Relaxed structures from a DFT study of these cases:
- an O vacancy with added 2 H near the interface of amorphous HfO2 on amorphous InGaZn4O7
- an O vacancy near the interface of amorphous HfO2 on amorphous InGaZn4O7

They can include metastable forms and reference structures, such as a clean host or a free molecule. Learned potentials proposed many of the starting structures, and made any amorphous part.

A periodic cell (Ga11H2Hf40In11O156Zn44), relaxed in r2SCAN:
264
Lattice="11 0 0 0 11 0 0 0 26.5684" pbc="T T T"
O 4.407 8.612 0.133
O 10.959 7.114 0.554
O 2.967 6.469 0.654
In 1.46 2.517 0.856
O 6.779 8.964 0.918
O 9.717 9.489 0.876
Zn 7.336 7.099 1.109
Zn 0.146 10.787 1.052
O 6.171 5.54 1.322
Zn 5.89 1.791 1.448
Zn 2.865 8.364 1.427
O 1.874 9.969 1.413
O 1.293 4.482 1.474
O 5.171 10.973 1.52
In 7.989 10.505 1.597
O 10.84 1.571 2.028
Zn 4.418 5.997 1.974
Zn 3.323 0.054 2.145
Zn 10.148 7.912 2.178
O 7.781 1.437 2.315
O 2.61 1.845 2.483
Zn 5.535 9.138 2.501
O 5.363 3.241 2.586
O 8.876 4.115 2.679
Zn 6.9 4.348 2.706
Ga 9.28 2.353 2.787
O 8.407 7.25 2.782
O 4.231 7.799 2.865
Zn 1.451 5.177 3.222
O 3.433 5.422 3.619
O 0.09 6.506 3.641
O 7.031 9.954 3.587
Zn 0.964 1.824 3.718
In 3.708 3.206 3.755
O 10.234 9.178 3.912
O 3.973 10.56 4
In 9.008 5.706 4.119
Zn 5.766 0.221 4.399
O 1.688 3.523 4.43
O 9.927 1.86 4.526
Zn 8.189 8.701 4.484
O 7.059 4.852 4.634
Ga 3.614 7.059 4.581
O 2.172 8.348 4.584
Ga 0.379 7.953 4.757
Zn 10.102 10.929 4.761
O 4.998 2.04 5.043
O 1.252 0.286 5.083
Ga 2.726 10.03 5.175
Zn 6.346 3.331 5.489
O 8.217 7.184 5.663
O 5.019 7.367 5.723
O 9.998 4.945 5.848
Zn 0.996 4.69 5.902
Zn 9.522 3.052 6.117
Zn 6.481 6.112 6.099
O 8.848 10.347 6.13
O 2.328 6.074 6.286
O 5.98 10.837 6.401
Ga 1.15 1.349 6.628
O 0.035 7.902 6.551
Zn 4.646 1.295 6.789
O 7.734 2.392 6.763
Zn 5.331 8.973 6.76
O 0.436 2.998 6.895
O 5.294 4.46 6.878
O 3.298 9.504 6.888
Ga 7.662 0.471 6.977
In 9.403 6.57 7.312
O 2.814 1.122 7.39
Zn 10.21 9.535 7.397
Zn 3.66 5.271 7.467
Zn 1.939 7.636 7.537
O 10.995 0.337 7.651
O 7.555 5.516 7.958
In 6.525 3.636 8.436
O 6.295 8.349 8.377
O 5.169 1.996 8.549
Ga 2.614 10.457 8.464
Zn 0.597 3.886 8.678
O 10.602 5.538 8.69
O 1.35 9.115 8.714
O 7.624 0.249 8.801
O 9.366 8.363 8.763
O 2.557 4.12 8.879
O 3.444 6.902 8.858
Zn 3.246 2.32 9.241
Ga 0.153 0.919 9.399
Zn 4.589 8.355 9.484
In 6.668 6.46 9.593
O 4.114 10.239 9.645
Zn 5.675 0.506 9.65
O 10.567 2.6 9.712
O 1.955 0.768 9.799
In 7.692 9.323 9.836
O 5.294 4.873 10.011
In 10.968 8.918 10.327
O 7.301 3.118 10.445
In 3.235 5.478 10.421
Ga 10.209 5.917 10.42
O 10.06 10.858 10.372
Zn 8.14 1.327 10.49
O 8.36 6.143 10.858
O 6.016 7.99 10.884
O 0.545 7.024 10.979
O 3.966 2.105 11.111
O 6.778 10.941 11.162
Zn 5.488 3.346 11.369
O 8.934 8.858 11.517
Zn 10.589 2.668 11.624
Zn 8.327 4.313 11.649
In 3.26 10.913 11.593
O 10.328 4.594 11.697
O 1.539 9.542 11.769
O 2.238 4.604 12.076
O 3.742 6.738 12.14
Zn 2.063 7.763 12.114
H 4.41 9.345 12.23
Zn 9.42 10.617 12.245
O 9.014 1.564 12.305
Zn 2.521 2.667 12.306
Zn 8.275 7.386 12.55
Ga 5.114 7.913 12.605
H 2.146 0.716 12.784
O 0.724 2.276 13.021
Zn 0.536 5.362 13.069
Zn 6.382 10.965 13.061
O 5.176 3.995 13.195
O 4.515 0.455 13.42
O 6.537 7.021 13.433
Zn 3.52 5.079 13.545
O 8.257 4.179 13.591
Zn 1.102 10.744 13.677
O 1.387 7.075 13.783
Ga 8.437 2.362 13.932
O 9.526 6.712 13.898
O 10.255 9.983 13.868
O 6.731 1.747 13.992
Zn 6.508 5.071 14.023
O 3.002 2.858 14.286
Zn 10.772 8.117 14.306
O 7.182 9.629 14.259
O 4.539 8.254 14.621
Hf 4.905 2.237 14.71
O 0.001 4.392 14.768
O 2.241 9.661 14.886
Zn 4.143 10.242 14.909
Hf 1.099 2.664 14.973
O 9.483 1.61 15.249
Hf 9.316 5.312 15.369
O 3.145 5.687 15.369
Hf 2.573 7.65 15.411
Hf 8.777 10.346 15.367
O 1.073 0.796 15.522
Hf 6.536 7.866 15.511
O 7.278 5.923 15.641
O 5.152 3.783 16.034
O 4.761 0.77 16.145
O 8.478 8.393 16.115
O 0.671 7.904 16.16
O 8.241 3.795 16.257
O 7.599 0.49 16.543
O 10.3 10 16.595
O 1.899 3.311 16.787
Hf 1.353 10.273 16.856
O 5.373 6.611 16.987
O 5.848 9.15 16.951
Hf 3.42 4.632 17.113
O 9.81 6.065 17.181
O 2.936 8.78 17.165
Hf 8.782 2.098 17.253
Hf 6.637 4.73 17.393
Hf 10.123 8.061 17.477
Hf 5.903 0.1 17.703
O 1.972 0.704 18.06
O 10.297 3.531 18.087
Hf 4.484 7.939 18.19
O 10.202 1.038 18.299
O 2.977 6.24 18.274
O 7.277 2.889 18.352
Hf 0.958 2.321 18.515
O 4.913 4.282 18.502
O 0.355 9.408 18.649
O 7.688 5.829 18.771
O 8.764 8.686 18.916
O 7.544 0.32 19.019
O 4.787 9.89 18.978
O 5.128 1.503 19.229
O 2.35 3.809 19.218
Hf 9.585 5.126 19.201
O 0.32 6.872 19.338
Hf 9.402 10.62 19.582
O 5.655 7.427 19.829
Hf 4.218 3.236 20.094
Hf 1.869 5.681 20.079
Hf 7.681 7.693 20.297
Hf 7.242 2.004 20.351
O 8.682 3.65 20.399
Hf 1.094 8.769 20.378
O 0.678 1.997 20.517
O 2.792 7.576 20.588
O 2.423 10.313 20.566
Hf 4.383 10.974 20.57
O 10.983 4.68 20.731
O 9.027 1.135 20.859
O 9.014 6.416 20.939
O 5.92 3.434 21.116
O 10.911 10.347 21.064
O 3.364 1.672 21.201
O 3.597 5.012 21.189
O 8.38 9.522 21.291
O 6.193 0.517 21.438
Hf 10.069 2.751 21.564
Hf 4.71 7.378 21.669
Hf 1.614 0.711 21.857
O 4.73 9.444 21.898
O 10.979 7.996 22.072
O 6.731 7.985 22.158
O 1.429 5.954 22.309
Hf 10.242 5.903 22.479
O 5.759 5.887 22.648
O 7.851 2.527 22.669
Hf 6.614 10.038 22.727
O 10.864 1.16 22.944
Hf 9.904 9.87 22.853
O 1.755 3.261 22.96
Hf 6.561 4.072 22.987
O 1.673 9.729 23.028
Hf 2.976 4.687 23.139
O 10.322 3.948 23.201
O 8.293 5.487 23.441
O 3.585 7.29 23.363
Hf 1.556 7.717 23.475
O 4.64 3.485 23.639
O 8.303 10.888 23.566
O 2.366 1 23.809
O 8.852 8.266 23.785
Hf 7.125 7.075 24.099
O 5.742 0.589 24.234
Hf 0.563 2.466 24.492
O 10.971 6.718 24.48
O 6.07 8.884 24.507
Hf 7.77 1.506 24.662
O 10.796 9.673 24.745
Hf 4.075 1.889 24.862
Zn 9.159 4.139 24.9
O 2.472 5.677 24.856
O 7.204 3.58 24.982
Hf 1.858 10.429 25.039
O 9.562 2.095 25.099
O 5.615 6.106 25.256
O 2.156 8.402 25.301
Hf 3.929 7.156 25.473
O 2.415 2.912 25.605
Hf 9.859 8.099 25.65
O 0.001 4.105 25.74
O 3.684 0.029 25.771
O 8.196 7.002 25.916
O 0.819 0.888 26.059
Hf 5.577 10.182 26.065
O 7.308 0.374 26.316
Zn 5.925 4.396 26.274
O 5.136 2.595 26.381
Hf 1.105 5.646 26.403

A periodic cell (Ga11H2Hf40In11O156Zn44, charge +2), relaxed in r2SCAN:
264
Lattice="11 0 0 0 11 0 0 0 26.5684" pbc="T T T"
O 4.422 8.62 0.078
O 2.978 6.469 0.621
O 10.965 7.129 0.557
In 1.481 2.548 0.85
O 6.787 8.987 0.905
O 9.725 9.502 0.899
Zn 0.138 10.819 1.038
Zn 7.327 7.122 1.101
O 6.172 5.558 1.31
O 1.889 9.999 1.317
Zn 2.87 8.384 1.354
Zn 5.88 1.823 1.458
O 1.307 4.508 1.48
O 5.182 10.997 1.508
In 7.992 10.534 1.579
Zn 4.401 5.973 1.942
O 10.842 1.595 2.01
Zn 3.325 0.072 2.109
Zn 10.162 7.917 2.19
O 7.769 1.462 2.297
O 2.608 1.855 2.48
Zn 5.541 9.181 2.473
O 5.344 3.278 2.595
O 8.87 4.133 2.664
Zn 6.897 4.37 2.698
Ga 9.276 2.371 2.757
O 8.407 7.247 2.781
O 4.249 7.821 2.787
Zn 1.444 5.186 3.244
O 3.423 5.456 3.626
O 7.046 9.966 3.585
Zn 0.952 1.831 3.709
O 0.074 6.498 3.674
In 3.693 3.217 3.762
O 10.234 9.158 3.946
O 3.973 10.538 3.966
In 9.014 5.69 4.123
Zn 5.759 0.216 4.396
O 1.679 3.519 4.448
Zn 8.161 8.621 4.384
O 9.912 1.863 4.496
Ga 3.679 7.134 4.474
O 7.055 4.858 4.633
O 2.176 8.323 4.573
Zn 10.072 10.93 4.707
Ga 0.384 7.933 4.8
O 4.981 2.033 5.043
O 1.253 0.294 5.075
Ga 2.712 10.024 5.138
Zn 6.312 3.345 5.471
O 8.225 7.185 5.67
O 5.015 7.385 5.696
Zn 0.951 4.62 5.941
O 9.97 4.913 5.871
Zn 9.482 3.021 6.091
Zn 6.481 6.125 6.087
O 8.91 10.483 6.19
O 2.205 5.984 6.434
O 5.979 10.832 6.404
Ga 1.161 1.312 6.638
O 0.032 7.913 6.6
Zn 4.629 1.277 6.784
O 7.701 2.409 6.779
Zn 5.314 8.978 6.755
O 0.357 2.906 6.938
O 5.311 4.481 6.887
O 3.279 9.543 6.855
Ga 7.632 0.501 6.999
In 9.413 6.532 7.318
O 2.817 1.157 7.446
Zn 10.127 9.527 7.369
Zn 3.654 5.236 7.453
Zn 1.845 7.495 7.661
O 0.285 0.119 7.767
O 7.591 5.498 7.984
In 6.552 3.621 8.418
O 6.298 8.319 8.366
Ga 2.56 10.406 8.405
O 5.193 1.989 8.539
Zn 0.611 3.837 8.701
O 10.67 5.538 8.717
O 7.628 0.237 8.823
O 9.342 8.354 8.766
O 2.564 4.066 8.938
O 3.48 6.825 8.867
O 1.513 8.95 8.951
Zn 3.296 2.29 9.223
Zn 4.578 8.306 9.435
Ga 0.212 0.866 9.463
Zn 5.678 0.496 9.636
In 6.697 6.439 9.605
O 4.137 10.202 9.562
O 10.664 2.54 9.805
In 7.64 9.306 9.836
O 2.021 0.715 9.888
O 5.327 4.865 10.038
In 10.874 8.862 10.302
O 7.328 3.077 10.431
In 3.262 5.439 10.433
Ga 10.236 5.831 10.448
O 10.075 10.825 10.405
Zn 8.162 1.294 10.508
O 8.394 6.076 10.881
O 5.995 7.963 10.883
O 4.053 2.108 11.128
O 0.461 7.032 11.106
O 6.751 10.931 11.178
Zn 5.561 3.4 11.38
In 3.164 10.729 11.425
O 8.889 8.836 11.515
Zn 8.381 4.217 11.633
O 10.376 4.468 11.706
Zn 10.716 2.542 11.764
O 1.471 9.649 11.967
O 2.209 4.586 12.105
O 3.685 6.751 12.136
Zn 2.015 7.803 12.136
Zn 2.582 2.691 12.243
H 4.367 9.325 12.184
O 9.046 1.542 12.335
Zn 9.397 10.573 12.269
H 4.524 1.266 12.458
Zn 8.291 7.327 12.532
Ga 5.094 7.89 12.599
O 1.022 1.694 12.916
O 4.35 0.55 13.128
Zn 0.484 5.418 13.057
Zn 6.336 10.882 13.061
O 5.147 4.028 13.205
O 6.543 7.029 13.43
O 8.206 4.107 13.567
Zn 3.492 5.124 13.555
Zn 1.021 10.762 13.717
O 1.352 7.089 13.8
O 6.602 1.704 13.9
Ga 8.341 2.292 13.938
O 9.558 6.615 13.862
O 10.181 9.934 13.913
Zn 6.514 5.09 13.986
O 3.024 2.837 14.241
O 7.124 9.633 14.277
Zn 10.699 8.089 14.352
O 10.955 4.194 14.607
O 4.501 8.218 14.569
Hf 4.901 2.343 14.791
O 2.261 9.738 14.882
Hf 1.164 2.612 14.958
O 9.382 1.523 15.237
Hf 9.3 5.2 15.324
O 3.107 5.694 15.392
Hf 2.54 7.657 15.388
Zn 4.178 10.059 15.391
Hf 8.739 10.328 15.41
Hf 6.538 7.843 15.499
O 0.955 0.801 15.581
O 7.292 5.887 15.616
O 4.73 0.793 16.096
O 5.129 3.823 16.063
O 8.435 8.354 16.115
O 8.195 3.728 16.229
O 0.664 7.966 16.166
O 7.525 0.506 16.532
O 1.911 3.27 16.723
O 10.225 9.972 16.678
O 5.722 9.235 16.824
Hf 1.294 10.257 16.875
O 5.43 6.666 16.994
O 9.825 6.016 17.064
O 2.978 8.846 17.103
Hf 3.383 4.663 17.168
Hf 8.754 2.068 17.286
Hf 6.663 4.762 17.416
Hf 10.121 7.993 17.516
Hf 5.894 0.165 17.737
O 1.979 0.68 18.055
O 10.292 3.515 18.053
Hf 4.486 7.952 18.193
O 10.225 1.026 18.295
O 2.978 6.321 18.251
O 7.287 2.946 18.381
Hf 0.952 2.3 18.491
O 4.919 4.344 18.5
O 7.741 5.874 18.736
O 0.407 9.332 18.669
O 8.758 8.707 18.904
O 7.573 0.405 18.989
O 4.849 9.896 18.992
O 2.356 3.871 19.116
O 5.104 1.531 19.184
Hf 9.629 5.13 19.179
O 0.216 6.748 19.2
Hf 9.399 10.63 19.601
O 5.656 7.432 19.816
Hf 4.22 3.278 20.093
Hf 1.825 5.698 20.084
Hf 7.693 7.703 20.297
Hf 7.275 2.064 20.391
O 8.715 3.687 20.417
Hf 1.144 8.868 20.438
O 0.716 2.027 20.488
Hf 4.409 0.015 20.575
O 2.768 7.587 20.587
O 2.45 10.377 20.594
O 0.013 4.679 20.723
O 9.055 1.178 20.852
O 9.018 6.426 20.939
O 5.918 3.483 21.098
O 10.92 10.405 21.063
O 3.399 1.721 21.202
O 3.537 4.978 21.184
O 8.393 9.552 21.274
O 6.213 0.55 21.414
Hf 10.119 2.789 21.558
Hf 4.721 7.417 21.672
Hf 1.637 0.787 21.891
O 4.747 9.481 21.888
O 10.996 8.011 22.044
O 6.744 8.015 22.145
O 1.415 5.954 22.305
Hf 10.211 5.938 22.507
O 7.807 2.55 22.648
O 5.754 5.92 22.612
Hf 6.642 10.063 22.71
O 10.864 1.183 22.945
O 1.699 3.195 22.897
Hf 9.941 9.9 22.871
Hf 6.539 4.108 22.996
O 1.629 9.744 23.022
Hf 2.909 4.638 23.128
O 10.306 3.983 23.203
O 8.28 5.511 23.447
O 3.592 7.349 23.353
Hf 1.56 7.719 23.474
O 8.322 10.915 23.547
O 4.615 3.507 23.624
O 2.397 0.994 23.822
O 8.883 8.28 23.767
Hf 7.138 7.113 24.098
O 5.746 0.62 24.219
Hf 0.533 2.476 24.515
O 10.964 6.741 24.475
O 6.108 8.926 24.483
Hf 7.761 1.525 24.646
O 2.449 5.703 24.812
O 10.789 9.718 24.776
Hf 4.085 1.907 24.867
Zn 9.147 4.162 24.91
O 7.198 3.595 24.973
O 9.552 2.118 25.099
Hf 1.868 10.439 25.064
O 5.63 6.117 25.226
O 2.146 8.407 25.3
Hf 3.937 7.152 25.442
O 2.407 2.961 25.567
O 10.99 4.128 25.743
Hf 9.867 8.126 25.66
O 3.698 0.057 25.783
O 8.198 7.04 25.912
Hf 5.589 10.203 26.047
O 0.827 0.925 26.054
O 7.321 0.387 26.293
Zn 5.933 4.415 26.27
O 5.129 2.623 26.39
Hf 1.107 5.663 26.4

A periodic cell (Ga11H2Hf40In11O156Zn44, charge +2), relaxed in r2SCAN:
264
Lattice="11 0 0 0 11 0 0 0 26.5684" pbc="T T T"
O 4.377 8.588 0.136
O 10.916 7.116 0.56
O 2.927 6.467 0.66
In 1.529 2.488 0.844
O 6.755 8.965 0.932
O 9.712 9.502 0.867
Zn 7.324 7.106 1.125
Zn 0.178 10.771 1.051
O 6.166 5.54 1.315
Zn 5.893 1.78 1.446
O 1.309 4.447 1.476
Zn 2.85 8.356 1.464
O 5.161 10.965 1.545
O 1.843 9.94 1.578
In 7.982 10.506 1.588
O 10.889 1.564 2.005
Zn 4.416 6.004 1.966
Zn 3.327 0.024 2.203
Zn 10.164 7.935 2.19
O 7.812 1.434 2.303
O 2.653 1.838 2.48
Zn 5.534 9.133 2.545
O 5.426 3.222 2.611
O 8.923 4.114 2.646
Ga 9.322 2.348 2.747
Zn 6.948 4.353 2.681
O 8.424 7.236 2.783
O 4.236 7.783 2.875
Zn 1.476 5.145 3.228
O 3.457 5.393 3.604
O 0.125 6.489 3.647
O 7.061 9.942 3.596
Zn 0.996 1.806 3.714
In 3.75 3.195 3.749
O 10.252 9.151 3.926
O 4.024 10.536 4.044
In 9.074 5.678 4.108
Zn 5.816 0.228 4.402
O 1.73 3.491 4.439
Zn 8.203 8.632 4.426
O 9.962 1.853 4.496
O 7.13 4.838 4.617
Ga 3.626 7.019 4.594
O 2.201 8.327 4.595
Zn 10.121 10.921 4.718
Ga 0.413 7.935 4.766
O 5.037 2.028 5.049
O 1.286 0.27 5.096
Ga 2.75 10.002 5.188
Zn 6.388 3.323 5.449
O 8.298 7.163 5.668
O 5.066 7.34 5.699
Zn 1.06 4.641 5.912
O 10.07 4.92 5.858
Zn 9.568 3.028 6.091
Zn 6.554 6.107 6.063
O 2.388 6.051 6.242
O 8.919 10.402 6.153
O 6.028 10.824 6.415
O 0.11 7.905 6.578
Ga 1.198 1.302 6.652
Zn 5.399 8.956 6.69
Zn 4.679 1.27 6.781
O 7.779 2.383 6.767
O 0.459 2.939 6.922
O 5.387 4.46 6.866
O 3.309 9.46 6.911
Ga 7.699 0.473 6.994
In 9.503 6.525 7.312
O 2.866 1.093 7.43
Zn 3.738 5.254 7.408
Zn 10.201 9.521 7.362
Zn 2.001 7.623 7.524
O 0.177 0.209 7.74
O 7.687 5.447 7.945
O 6.379 8.312 8.296
In 6.617 3.585 8.392
O 5.234 1.972 8.54
Ga 2.655 10.409 8.489
Zn 0.655 3.842 8.697
O 10.756 5.562 8.736
O 7.693 0.233 8.827
O 2.626 4.097 8.842
O 3.525 6.858 8.772
O 9.407 8.344 8.752
O 1.508 9.001 8.892
Zn 3.32 2.313 9.192
Zn 4.654 8.32 9.342
Ga 0.242 0.878 9.46
In 6.781 6.4 9.532
Zn 5.736 0.479 9.63
O 4.188 10.191 9.672
O 10.702 2.56 9.802
In 7.709 9.294 9.805
O 2.055 0.735 9.858
O 5.364 4.864 10
In 10.943 8.861 10.288
O 7.359 3.073 10.42
In 3.297 5.487 10.351
O 10.17 10.81 10.443
Ga 10.324 5.859 10.47
Zn 8.167 1.284 10.552
O 6.089 7.936 10.761
O 8.458 6.076 10.853
O 4.035 2.085 11.099
O 0.526 7.08 11.165
O 6.779 10.915 11.189
Zn 5.568 3.346 11.328
In 3.314 0.003 11.534
O 8.934 8.834 11.498
Zn 8.437 4.219 11.603
O 10.432 4.489 11.719
Zn 10.751 2.555 11.753
O 2.241 4.603 11.981
O 1.717 9.732 12.025
O 3.748 6.798 12.057
Zn 2.61 2.723 12.248
O 9.093 1.539 12.338
Zn 2.093 7.869 12.292
Zn 9.421 10.565 12.274
Ga 5.23 7.875 12.414
Zn 8.359 7.32 12.51
H 4.732 9.353 12.544
O 1.048 1.698 12.895
O 5.169 4.036 13.138
Zn 0.519 5.438 13.09
Zn 6.258 10.888 13.078
O 4.305 0.449 13.406
Zn 3.491 5.141 13.405
O 6.578 7.06 13.389
O 8.241 4.107 13.535
Zn 1.091 10.668 13.718
O 6.656 1.715 13.874
Ga 8.391 2.299 13.944
Zn 6.552 5.095 13.91
O 9.573 6.615 13.872
O 1.388 7.05 13.888
O 10.227 9.916 13.914
O 2.99 2.872 14.239
O 7.184 9.65 14.281
Zn 10.742 8.069 14.359
O 10.956 4.18 14.605
Hf 4.914 2.369 14.652
H 4.483 6.828 14.811
O 4.458 7.803 14.8
Hf 1.124 2.554 14.925
O 2.265 9.527 14.966
Zn 3.844 10.535 15.102
O 9.488 1.549 15.237
O 3.119 5.577 15.221
Hf 9.304 5.188 15.322
Hf 8.795 10.375 15.396
O 1.116 0.694 15.512
O 7.308 5.891 15.535
Hf 6.639 7.901 15.485
Hf 2.448 7.523 15.719
O 5.128 3.854 16.002
O 4.695 0.951 16.131
O 8.486 8.376 16.124
O 8.17 3.719 16.196
O 0.56 7.928 16.236
O 7.525 0.563 16.46
O 1.819 3.243 16.717
O 10.207 10.006 16.733
O 5.731 9.308 16.761
Hf 3.349 4.606 17.005
O 5.681 6.764 17.05
Hf 1.279 10.272 16.983
O 9.73 6.016 17.089
Hf 8.701 2.093 17.316
O 2.909 9.001 17.283
Hf 6.626 4.828 17.362
O 3.022 6.521 17.572
Hf 10.041 7.99 17.562
Hf 5.873 0.224 17.654
O 1.904 0.75 18.111
O 10.215 3.55 18.097
Hf 4.572 8.087 18.073
O 10.194 1.064 18.315
O 7.242 3.024 18.373
O 4.826 4.444 18.438
Hf 0.879 2.376 18.529
O 7.681 5.905 18.786
O 0.315 9.317 18.751
O 7.572 0.495 18.91
O 8.653 8.736 18.91
O 4.908 9.97 18.977
O 2.257 4.014 19.114
O 5.107 1.596 19.18
Hf 9.528 5.142 19.217
O 0.157 6.663 19.216
Hf 9.356 10.642 19.597
O 5.543 7.47 19.804
Hf 4.173 3.358 20.05
Hf 1.617 5.631 20.296
Hf 7.598 7.704 20.292
Hf 7.194 2.084 20.352
O 8.615 3.684 20.447
Hf 4.367 0.072 20.535
O 0.598 2.099 20.525
Hf 1.131 8.898 20.503
O 2.653 7.491 20.587
O 2.411 10.42 20.58
O 10.855 4.689 20.846
O 8.961 1.165 20.869
O 8.922 6.452 20.984
O 3.311 1.792 21.092
O 5.851 3.505 21.098
O 10.859 10.428 21.083
O 3.44 4.938 21.256
O 8.319 9.557 21.276
O 6.151 0.576 21.416
Hf 9.969 2.778 21.636
Hf 4.634 7.417 21.666
O 4.674 9.496 21.849
Hf 1.578 0.856 21.858
O 10.949 7.968 22.041
O 6.656 8.024 22.151
O 1.328 5.883 22.4
O 5.694 5.916 22.602
Hf 10.07 5.958 22.591
O 7.776 2.557 22.675
Hf 6.55 10.069 22.704
O 1.618 3.133 22.913
O 1.597 9.676 22.948
Hf 9.859 9.875 22.853
O 10.821 1.16 22.995
Hf 6.478 4.104 23.003
Hf 2.845 4.566 23.2
O 10.214 3.972 23.282
O 3.526 7.329 23.363
O 8.182 5.488 23.477
Hf 1.495 7.684 23.498
O 4.57 3.477 23.642
O 8.252 10.878 23.574
O 2.492 0.919 23.715
O 8.846 8.208 23.735
Hf 7.047 7.114 24.099
O 5.693 0.609 24.225
O 10.904 6.718 24.512
O 6.038 8.923 24.498
Hf 0.431 2.482 24.554
Hf 7.699 1.498 24.67
O 10.761 9.666 24.723
Hf 4.063 1.854 24.869
O 2.394 5.686 24.857
Hf 1.837 10.429 24.943
O 7.132 3.57 24.998
Zn 9.061 4.14 24.985
O 9.482 2.08 25.163
O 5.558 6.099 25.23
O 2.117 8.428 25.295
O 2.345 2.931 25.513
Hf 3.869 7.146 25.474
Hf 9.814 8.113 25.665
O 3.629 0.018 25.804
O 10.912 4.117 25.788
O 8.136 7.044 25.905
O 0.824 0.872 26.02
Hf 5.526 10.166 26.102
O 7.244 0.383 26.323
Zn 5.868 4.395 26.293
O 5.058 2.601 26.414
Hf 1.056 5.636 26.442
